Relaxed crystal structures

SrCu2PdO4 (Ama2), relaxed in r2SCAN+U:
{"group": "Ama2", "cell": {"a": 5.743, "b": 8.1, "c": 8.091}, "sites": [["Sr", "4b", 0.25, 0.2486, 0.25], ["Cu", "4a", 0, 0, 0.0038], ["Cu", "4b", 0.25, 0.8755, 0.3718], ["Pd", "4b", 0.25, 0.1271, 0.6246], ["O", "4a", 0, 0, 0.2497], ["O", "4a", 0, 0, 0.7549], ["O", "8c", 0.0042, 0.2466, 0.9979]]}

Y2Cu2O5 (Pmmn), relaxed in r2SCAN+U:
{"group": "Pmmn", "origin": 2, "cell": {"a": 3.626, "b": 11.199, "c": 6.149}, "sites": [["Y", "4e", 0.25, 0.0224, 0.2461], ["Cu", "2a", 0.25, 0.25, 0.5671], ["Cu", "2b", 0.25, 0.75, 0.8865], ["O", "2a", 0.25, 0.25, 0.2523], ["O", "4e", 0.25, 0.087, 0.6038], ["O", "4e", 0.25, 0.9125, 0.9367]]}

La4Cu4O9 (Pmm2), relaxed in r2SCAN+U:
{"group": "Pmm2", "cell": {"a": 3.85, "b": 11.304, "c": 6.677}, "sites": [["La", "2g", 0, 0.2392, 0.245], ["La", "2h", 0.5, 0.2604, 0.7486], ["Cu", "1a", 0, 0, 0.5363], ["Cu", "1c", 0.5, 0, 0.1335], ["Cu", "1d", 0.5, 0.5, 0.4039], ["Cu", "1b", 0, 0.5, 0.9261], ["O", "1a", 0, 0, 0.248], ["O", "2g", 0, 0.1579, 0.5942], ["O", "2h", 0.5, 0.1611, 0.0681], ["O", "2h", 0.5, 0.3386, 0.409], ["O", "2g", 0, 0.3409, 0.9199]]}

Lu4Cu4O9 (P21/m), relaxed in r2SCAN+U:
{"group": "P2_1/m", "cell": {"a": 5.945, "b": 6.864, "c": 12.143, "beta": 108.99}, "sites": [["Lu", "2e", 0.9874, 0.25, 0.2273], ["Lu", "2e", 0.9862, 0.25, 0.7367], ["Lu", "4f", 0.5057, -0.0001, 0.2579], ["Cu", "2a", 0, 0, 0], ["Cu", "2e", 0.533, 0.25, 0.9971], ["Cu", "2c", 0, 0, 0.5], ["Cu", "2e", 0.4796, 0.25, 0.4934], ["O", "2e", 0.8681, 0.25, 0.0269], ["O", "4f", 0.1205, 0.9807, 0.1648], ["O", "2e", 0.5777, 0.25, 0.1553], ["O", "2e", 0.3846, 0.25, 0.838], ["O", "4f", 0.8966, 0.0102, 0.3396], ["O", "2e", 0.3793, 0.25, 0.3351], ["O", "2e", 0.5926, 0.25, 0.6516]]}

SrCu2O3 (I41/amd), relaxed in r2SCAN:
{"group": "I4_1/amd", "origin": 2, "cell": {"a": 5.616, "c": 10.19}, "sites": [["Sr", "4a", 0, 0.75, 0.125], ["Cu", "8d", 0, 0, 0.5], ["O", "8e", 0, 0.25, 0.1185], ["O", "4b", 0, 0.25, 0.375]]}

RaCu2O3 (I41/amd), relaxed in r2SCAN+U:
{"group": "I4_1/amd", "origin": 2, "cell": {"a": 5.798, "c": 10.676}, "sites": [["Ra", "4a", 0, 0.75, 0.125], ["Cu", "8d", 0, 0, 0.5], ["O", "8e", 0, 0.25, 0.1305], ["O", "4b", 0, 0.25, 0.375]]}
